Relaxed structures: Pm-3m Fe4N(110) on Fm-3m SnTe(110)

3 cells of Fe4N(110) on 2 of SnTe(110), with [1-11] along [001]; the film is strained by −3.5% and −3.5% in the plane and +3.8% along its normal. The learned potential PET-MAD placed the film on the substrate, for up to three pairs of terminations. DFT then relaxed up to 6 Å on each side of the interface, with the rest of the substrate held and the rest of the film rigid, and the same atoms of each slab alone.

The interface (60 Fe, 15 N, 20 Sn and 20 Te atoms), relaxed in r2SCAN+rVV10:
115
Lattice="0 6.3372 0 -8.9622 0 0 0 0 48" pbc="T T F"
Te -6.725 6.263 6.581
Te -2.244 6.263 6.581
Sn -6.722 3.332 6.677
Sn -2.241 3.332 6.677
Sn -8.96 6.334 8.614
Sn -4.479 6.334 8.614
Te -4.484 3.12 8.688
Te -0.003 3.12 8.688
Te -6.722 0 11.066
Te -2.24 0 11.066
Sn -6.722 3.169 11.066
Sn -2.24 3.169 11.066
Sn -4.481 0 13.306
Sn 0 0 13.306
Te -4.481 3.169 13.306
Te 0 3.169 13.306
Te -6.722 0 15.547
Te -2.24 0 15.547
Sn -6.722 3.169 15.547
Sn -2.24 3.169 15.547
Sn -4.481 0 17.788
Sn 0 0 17.788
Te -4.481 3.169 17.788
Te 0 3.169 17.788
Te -6.722 0 20.028
Te -2.24 0 20.028
Sn -6.722 3.169 20.028
Sn -2.24 3.169 20.028
Sn -4.468 0.065 22.344
Sn -0.013 0.06 22.35
Te -8.961 3.189 22.306
Te -4.488 3.176 22.286
Sn -6.753 3.284 24.437
Te -6.735 0.01 24.492
Te -2.231 0.052 24.501
Sn -2.177 3.358 24.456
Te -0.005 3.377 26.836
Te -4.458 3.442 26.897
Sn -6.815 0.018 27.528
Sn -2.024 0.493 27.549
Fe -4.126 1.576 28.626
Fe -4.721 5.323 28.639
Fe -0.154 5.381 28.649
Fe -8.655 1.418 28.711
Fe -2.263 3.215 28.723
Fe -6.591 3.699 28.754
N -7.439 2.391 29.993
N -1.389 4.524 29.988
Fe -2.826 5.646 30.045
N -4.418 0.287 30.067
Fe -6.024 1.242 30.064
Fe -1.548 1.418 30.239
Fe -4.418 3.446 30.209
Fe -7.317 5.494 30.242
Fe -8.907 3.441 30.261
Fe -0.699 5.622 31.444
Fe -8.139 1.321 31.463
Fe -3.717 1.375 31.473
Fe -6.624 3.355 31.517
Fe -2.219 3.565 31.503
Fe -5.122 5.527 31.461
N -8.902 0.301 32.89
Fe -5.909 1.301 32.884
Fe -1.413 1.396 32.893
N -2.926 2.422 32.884
Fe -8.904 3.479 32.898
Fe -4.418 3.472 32.934
N -5.913 4.519 32.887
Fe -7.423 5.551 32.895
Fe -2.921 5.635 32.882
Fe -8.155 1.364 34.295
Fe -3.674 1.364 34.295
Fe -6.662 3.477 34.295
Fe -2.181 3.477 34.295
Fe -5.168 5.589 34.295
Fe -0.687 5.589 34.295
N -4.421 0.308 35.685
Fe -5.915 1.364 35.685
Fe -1.434 1.364 35.685
N -7.409 2.42 35.685
Fe -8.902 3.477 35.685
Fe -4.421 3.477 35.685
N -1.434 4.533 35.685
Fe -7.409 5.589 35.685
Fe -2.928 5.589 35.685
Fe -8.155 1.364 37.076
Fe -3.674 1.364 37.076
Fe -6.662 3.477 37.076
Fe -2.181 3.477 37.076
Fe -5.168 5.589 37.076
Fe -0.687 5.589 37.076
N -8.902 0.308 38.466
Fe -5.915 1.364 38.466
Fe -1.434 1.364 38.466
N -2.928 2.42 38.466
Fe -8.902 3.477 38.466
Fe -4.421 3.477 38.466
N -5.915 4.533 38.466
Fe -7.409 5.589 38.466
Fe -2.928 5.589 38.466
Fe -8.155 1.364 39.857
Fe -3.674 1.364 39.857
Fe -6.662 3.477 39.857
Fe -2.181 3.477 39.857
Fe -5.168 5.589 39.857
Fe -0.687 5.589 39.857
N -4.421 0.308 41.247
Fe -5.915 1.364 41.247
Fe -1.434 1.364 41.247
N -7.409 2.42 41.247
Fe -8.902 3.477 41.247
Fe -4.421 3.477 41.247
N -1.434 4.533 41.247
Fe -7.409 5.589 41.247
Fe -2.928 5.589 41.247

The strained slab of Pm-3m Fe4N(110) alone (60 Fe and 15 N atoms), relaxed in r2SCAN+rVV10:
75
Lattice="0 6.3372 0 -8.9622 0 0 0 0 25.6" pbc="T T F"
Fe -0.649 0.11 6.554
Fe -8.293 1.991 6.551
Fe -3.636 2.222 6.554
Fe -2.319 4.103 6.551
Fe -6.624 4.335 6.554
Fe -5.306 6.216 6.551
N -4.472 1.049 7.826
N -7.459 3.162 7.826
N -1.484 5.274 7.826
Fe -5.966 2.105 7.911
Fe -1.484 2.106 7.87
Fe -8.953 4.217 7.911
Fe -4.471 4.218 7.87
Fe -7.459 6.33 7.87
Fe -2.978 6.33 7.911
Fe -5.216 0 9.29
Fe -8.204 2.112 9.29
Fe -3.728 2.098 9.291
Fe -6.715 4.21 9.291
Fe -2.229 4.225 9.29
Fe -0.74 6.322 9.291
N -8.953 1.049 10.696
Fe -5.965 2.106 10.698
Fe -1.484 2.106 10.685
N -2.978 3.162 10.696
Fe -8.953 4.218 10.698
Fe -4.471 4.218 10.685
N -5.965 5.274 10.696
Fe -7.459 6.33 10.685
Fe -2.978 6.33 10.698
Fe -8.206 2.106 12.105
Fe -3.725 2.106 12.105
Fe -6.712 4.218 12.105
Fe -2.231 4.218 12.105
Fe -5.218 6.33 12.105
Fe -0.737 6.33 12.105
N -4.472 1.049 13.495
Fe -5.965 2.106 13.495
Fe -1.484 2.106 13.495
N -7.459 3.162 13.495
Fe -8.953 4.218 13.495
Fe -4.472 4.218 13.495
N -1.484 5.274 13.495
Fe -7.459 6.33 13.495
Fe -2.978 6.33 13.495
Fe -8.206 2.106 14.886
Fe -3.725 2.106 14.886
Fe -6.712 4.218 14.886
Fe -2.231 4.218 14.886
Fe -5.218 6.33 14.886
Fe -0.737 6.33 14.886
N -8.953 1.049 16.276
Fe -5.965 2.106 16.276
Fe -1.484 2.106 16.276
N -2.978 3.162 16.276
Fe -8.953 4.218 16.276
Fe -4.472 4.218 16.276
N -5.965 5.274 16.276
Fe -7.459 6.33 16.276
Fe -2.978 6.33 16.276
Fe -8.206 2.106 17.667
Fe -3.725 2.106 17.667
Fe -6.712 4.218 17.667
Fe -2.231 4.218 17.667
Fe -5.218 6.33 17.667
Fe -0.737 6.33 17.667
N -4.472 1.049 19.057
Fe -5.965 2.106 19.057
Fe -1.484 2.106 19.057
N -7.459 3.162 19.057
Fe -8.953 4.218 19.057
Fe -4.472 4.218 19.057
N -1.484 5.274 19.057
Fe -7.459 6.33 19.057
Fe -2.978 6.33 19.057

The interface (60 Fe, 15 N, 20 Sn and 20 Te atoms), relaxed in r2SCAN+rVV10:
115
Lattice="0 6.3372 0 -8.9622 0 0 0 0 50.4" pbc="T T F"
Te -6.725 6.263 7.356
Te -2.244 6.263 7.356
Sn -6.722 3.332 7.451
Sn -2.241 3.332 7.451
Sn -8.96 6.334 9.388
Sn -4.479 6.334 9.388
Te -4.484 3.12 9.463
Te -0.003 3.12 9.463
Te -6.722 0 11.841
Te -2.24 0 11.841
Sn -6.722 3.169 11.841
Sn -2.24 3.169 11.841
Sn -4.481 0 14.081
Sn 0 0 14.081
Te -4.481 3.169 14.081
Te 0 3.169 14.081
Te -6.722 0 16.322
Te -2.24 0 16.322
Sn -6.722 3.169 16.322
Sn -2.24 3.169 16.322
Sn -4.481 0 18.562
Sn 0 0 18.562
Te -4.481 3.169 18.562
Te 0 3.169 18.562
Te -6.722 0 20.803
Te -2.24 0 20.803
Sn -6.722 3.169 20.803
Sn -2.24 3.169 20.803
Sn -8.945 0.092 23.035
Te -0.011 3.177 23.026
Te -4.467 3.195 23.113
Sn -4.463 0.074 23.182
Te -6.749 0.059 25.208
Sn -6.7 3.388 25.177
Te -2.21 0.022 25.36
Sn -2.134 3.257 25.377
Te -4.512 3.218 27.424
Te -0.004 3.684 27.862
Sn -6.196 0.755 28.094
Sn -2.76 6.254 28.274
Fe -8.509 1.46 29.164
Fe -2.3 3.262 29.177
Fe -4.948 5.131 29.188
Fe -7.57 5.339 30.238
N -0.085 0.085 30.378
Fe -1.651 1.034 30.404
N -6.102 4.231 30.383
N -3.123 2.116 30.472
Fe -4.709 3.015 30.493
Fe -0.234 3.301 30.578
Fe -6.187 0.969 30.748
Fe -3.058 5.15 30.701
Fe -3.826 0.999 31.81
Fe -8.361 1.165 31.829
Fe -6.917 3.263 31.772
Fe -0.796 5.383 31.826
Fe -2.357 3.136 31.916
Fe -5.354 5.25 31.853
Fe -6.086 1.114 33.239
N -7.572 2.194 33.236
Fe -4.599 3.181 33.236
N -1.584 4.304 33.242
Fe -7.566 5.388 33.199
N -4.607 0.019 33.253
Fe -1.599 1.095 33.257
Fe -0.09 3.267 33.296
Fe -3.112 5.293 33.327
Fe -8.315 1.139 34.649
Fe -3.835 1.123 34.638
Fe -6.815 3.261 34.63
Fe -0.833 5.362 34.647
Fe -2.32 3.231 34.663
Fe -5.349 5.338 34.656
N -0.1 0.07 36.059
Fe -6.075 1.126 36.059
Fe -1.594 1.126 36.059
N -3.088 2.182 36.059
Fe -4.581 3.238 36.059
Fe -0.1 3.238 36.059
N -6.075 4.294 36.059
Fe -7.569 5.351 36.059
Fe -3.088 5.351 36.059
Fe -8.316 1.126 37.45
Fe -3.834 1.126 37.45
Fe -6.822 3.238 37.45
Fe -2.341 3.238 37.45
Fe -5.328 5.351 37.45
Fe -0.847 5.351 37.45
N -4.581 0.07 38.84
Fe -6.075 1.126 38.84
Fe -1.594 1.126 38.84
N -7.569 2.182 38.84
Fe -4.581 3.238 38.84
Fe -0.1 3.238 38.84
N -1.594 4.294 38.84
Fe -7.569 5.351 38.84
Fe -3.088 5.351 38.84
Fe -8.316 1.126 40.231
Fe -3.834 1.126 40.231
Fe -6.822 3.238 40.231
Fe -2.341 3.238 40.231
Fe -5.328 5.351 40.231
Fe -0.847 5.351 40.231
N -0.1 0.07 41.621
Fe -6.075 1.126 41.621
Fe -1.594 1.126 41.621
N -3.088 2.182 41.621
Fe -4.581 3.238 41.621
Fe -0.1 3.238 41.621
N -6.075 4.294 41.621
Fe -7.569 5.351 41.621
Fe -3.088 5.351 41.621
Fe -8.316 1.126 43.012
Fe -2.341 3.238 43.012
Fe -5.328 5.351 43.012

The strained slab of Pm-3m Fe4N(110) alone (60 Fe and 15 N atoms), relaxed in r2SCAN+rVV10:
75
Lattice="0 6.3372 0 -8.9622 0 0 0 0 28" pbc="T T F"
Fe -8.139 1.993 7.345
Fe -2.163 4.105 7.345
Fe -5.151 6.218 7.345
N -0.157 0.595 8.262
N -3.144 2.707 8.262
N -6.131 4.819 8.262
Fe -1.636 1.671 8.372
Fe -4.624 3.784 8.372
Fe -7.611 5.896 8.372
Fe -6.168 1.609 8.688
Fe -0.193 3.721 8.688
Fe -3.18 5.833 8.688
Fe -3.881 1.667 9.696
Fe -6.868 3.78 9.696
Fe -0.894 5.892 9.696
Fe -8.4 1.615 9.867
Fe -2.425 3.727 9.867
Fe -5.413 5.84 9.867
N -4.609 0.64 11.187
Fe -6.115 1.68 11.244
Fe -1.641 1.666 11.161
N -7.597 2.753 11.187
Fe -4.628 3.778 11.161
Fe -0.14 3.792 11.244
N -1.622 4.865 11.187
Fe -7.616 5.891 11.161
Fe -3.128 5.904 11.244
Fe -8.344 1.695 12.602
Fe -3.852 1.709 12.577
Fe -6.84 3.821 12.577
Fe -2.369 3.807 12.602
Fe -5.356 5.92 12.602
Fe -0.865 5.933 12.577
N -0.124 0.643 14
Fe -6.099 1.7 14
Fe -1.618 1.7 14
N -3.112 2.756 14
Fe -4.606 3.812 14
Fe -0.124 3.812 14
N -6.099 4.868 14
Fe -7.593 5.925 14
Fe -3.112 5.925 14
Fe -8.34 1.7 15.39
Fe -3.859 1.7 15.39
Fe -6.846 3.812 15.39
Fe -2.365 3.812 15.39
Fe -5.352 5.925 15.39
Fe -0.871 5.925 15.39
N -4.606 0.643 16.781
Fe -6.099 1.7 16.781
Fe -1.618 1.7 16.781
N -7.593 2.756 16.781
Fe -4.606 3.812 16.781
Fe -0.124 3.812 16.781
N -1.618 4.868 16.781
Fe -7.593 5.925 16.781
Fe -3.112 5.925 16.781
Fe -8.34 1.7 18.172
Fe -3.859 1.7 18.172
Fe -6.846 3.812 18.172
Fe -2.365 3.812 18.172
Fe -5.352 5.925 18.172
Fe -0.871 5.925 18.172
N -0.124 0.643 19.562
Fe -6.099 1.7 19.562
Fe -1.618 1.7 19.562
N -3.112 2.756 19.562
Fe -4.606 3.812 19.562
Fe -0.124 3.812 19.562
N -6.099 4.868 19.562
Fe -7.593 5.925 19.562
Fe -3.112 5.925 19.562
Fe -8.34 1.7 20.953
Fe -2.365 3.812 20.953
Fe -5.352 5.925 20.953

The interface (60 Fe, 15 N, 20 Sn and 20 Te atoms), relaxed in r2SCAN+rVV10:
115
Lattice="0 6.3372 0 -8.9622 0 0 0 0 48" pbc="T T F"
Te -6.725 6.263 6.536
Te -2.244 6.263 6.536
Sn -6.722 3.332 6.632
Sn -2.241 3.332 6.632
Te -4.484 3.12 8.644
Te -0.003 3.12 8.644
Sn -8.96 6.334 8.569
Sn -4.479 6.334 8.569
Te -6.722 0 11.021
Te -2.24 0 11.021
Sn -6.722 3.169 11.021
Sn -2.24 3.169 11.021
Sn -4.481 0 13.262
Sn 0 0 13.262
Te -4.481 3.169 13.262
Te 0 3.169 13.262
Te -6.722 0 15.502
Te -2.24 0 15.502
Sn -6.722 3.169 15.502
Sn -2.24 3.169 15.502
Sn -4.481 0 17.743
Sn 0 0 17.743
Te -4.481 3.169 17.743
Te 0 3.169 17.743
Te -6.722 0 19.983
Te -2.24 0 19.983
Sn -6.722 3.169 19.983
Sn -2.24 3.169 19.983
Te -4.481 3.178 22.191
Te -0.008 3.169 22.192
Sn -4.446 0.006 22.346
Sn -0.049 6.318 22.349
Sn -6.726 3.148 24.446
Sn -2.248 3.156 24.444
Te -6.724 6.332 24.413
Te -2.243 6.332 24.507
Te -0.07 3.156 26.547
Te -4.428 3.109 26.553
Sn -8.762 0.073 27.15
Sn -4.754 6.19 27.151
N -3.736 1.046 28.868
Fe -5.298 2.051 28.871
N -6.753 3.127 28.884
Fe -8.202 4.213 28.87
N -0.809 5.209 28.865
Fe -2.267 6.303 28.862
Fe -0.77 2.1 29.015
Fe -3.761 4.164 29.016
Fe -6.752 6.305 29.127
Fe -7.514 2.086 30.25
Fe -3.016 2.085 30.243
Fe -5.993 4.172 30.246
Fe -1.527 4.17 30.244
Fe -4.499 6.303 30.258
Fe -0.045 6.29 30.257
N -8.252 1.013 31.678
Fe -5.266 2.058 31.659
Fe -0.782 2.071 31.68
N -2.273 3.126 31.673
Fe -8.245 4.193 31.659
Fe -3.766 4.18 31.678
N -5.258 5.238 31.678
Fe -6.755 6.294 31.701
Fe -2.273 6.294 31.655
Fe -7.509 2.078 33.075
Fe -3.026 2.065 33.071
Fe -6.004 4.169 33.074
Fe -1.524 4.182 33.073
Fe -4.504 6.294 33.076
Fe -0.046 6.29 33.074
N -3.769 1.011 34.481
Fe -5.262 2.068 34.481
Fe -0.781 2.068 34.481
N -6.756 3.124 34.481
Fe -8.25 4.18 34.481
Fe -3.769 4.18 34.481
N -0.781 5.236 34.481
Fe -6.756 6.292 34.481
Fe -2.275 6.292 34.481
Fe -7.503 2.068 35.871
Fe -3.022 2.068 35.871
Fe -6.009 4.18 35.871
Fe -1.528 4.18 35.871
Fe -4.515 6.292 35.871
Fe -0.034 6.292 35.871
N -8.25 1.011 37.262
Fe -5.262 2.068 37.262
Fe -0.781 2.068 37.262
N -2.275 3.124 37.262
Fe -8.25 4.18 37.262
Fe -3.769 4.18 37.262
N -5.262 5.236 37.262
Fe -6.756 6.292 37.262
Fe -2.275 6.292 37.262
Fe -7.503 2.068 38.653
Fe -3.022 2.068 38.653
Fe -6.009 4.18 38.653
Fe -1.528 4.18 38.653
Fe -4.515 6.292 38.653
Fe -0.034 6.292 38.653
N -3.769 1.011 40.043
Fe -5.262 2.068 40.043
Fe -0.781 2.068 40.043
N -6.756 3.124 40.043
Fe -8.25 4.18 40.043
Fe -3.769 4.18 40.043
N -0.781 5.236 40.043
Fe -6.756 6.292 40.043
Fe -2.275 6.292 40.043
Fe -7.503 2.068 41.434
Fe -3.022 2.068 41.434
Fe -6.009 4.18 41.434
Fe -1.528 4.18 41.434
Fe -4.515 6.292 41.434
Fe -0.034 6.292 41.434

The strained slab of Pm-3m Fe4N(110) alone (60 Fe and 15 N atoms), relaxed in r2SCAN+rVV10:
75
Lattice="0 6.3372 0 -8.9622 0 0 0 0 25.6" pbc="T T F"
N -3.779 0.994 6.417
N -6.766 3.106 6.417
N -0.791 5.218 6.417
Fe -5.282 2.037 6.475
Fe -8.269 4.149 6.475
Fe -2.294 6.261 6.475
Fe -0.795 2.045 6.884
Fe -3.782 4.158 6.884
Fe -6.769 6.27 6.884
Fe -3.052 2.024 7.87
Fe -7.499 2.067 7.864
Fe -6.039 4.137 7.87
Fe -1.524 4.18 7.864
Fe -0.064 6.249 7.87
Fe -4.511 6.292 7.864
N -8.261 0.992 9.301
Fe -5.273 2.049 9.258
Fe -0.792 2.049 9.291
N -2.286 3.105 9.301
Fe -8.26 4.162 9.258
Fe -3.78 4.161 9.291
N -5.273 5.217 9.301
Fe -6.767 6.274 9.291
Fe -2.285 6.274 9.258
Fe -3.037 2.043 10.694
Fe -7.507 2.058 10.69
Fe -6.024 4.155 10.694
Fe -1.532 4.17 10.69
Fe -4.52 6.283 10.69
Fe -0.049 6.268 10.694
N -3.779 0.993 12.105
Fe -5.273 2.049 12.105
Fe -0.792 2.049 12.105
N -6.767 3.105 12.105
Fe -8.261 4.161 12.105
Fe -3.779 4.161 12.105
N -0.792 5.217 12.105
Fe -6.767 6.274 12.105
Fe -2.286 6.274 12.105
Fe -7.514 2.049 13.495
Fe -3.033 2.049 13.495
Fe -6.02 4.161 13.495
Fe -1.539 4.161 13.495
Fe -4.526 6.274 13.495
Fe -0.045 6.274 13.495
N -8.261 0.993 14.886
Fe -5.273 2.049 14.886
Fe -0.792 2.049 14.886
N -2.286 3.105 14.886
Fe -8.261 4.161 14.886
Fe -3.779 4.161 14.886
N -5.273 5.217 14.886
Fe -6.767 6.274 14.886
Fe -2.286 6.274 14.886
Fe -7.514 2.049 16.276
Fe -3.033 2.049 16.276
Fe -6.02 4.161 16.276
Fe -1.539 4.161 16.276
Fe -4.526 6.274 16.276
Fe -0.045 6.274 16.276
N -3.779 0.993 17.667
Fe -5.273 2.049 17.667
Fe -0.792 2.049 17.667
N -6.767 3.105 17.667
Fe -8.261 4.161 17.667
Fe -3.779 4.161 17.667
N -0.792 5.217 17.667
Fe -6.767 6.274 17.667
Fe -2.286 6.274 17.667
Fe -7.514 2.049 19.057
Fe -3.033 2.049 19.057
Fe -6.02 4.161 19.057
Fe -1.539 4.161 19.057
Fe -4.526 6.274 19.057
Fe -0.045 6.274 19.057
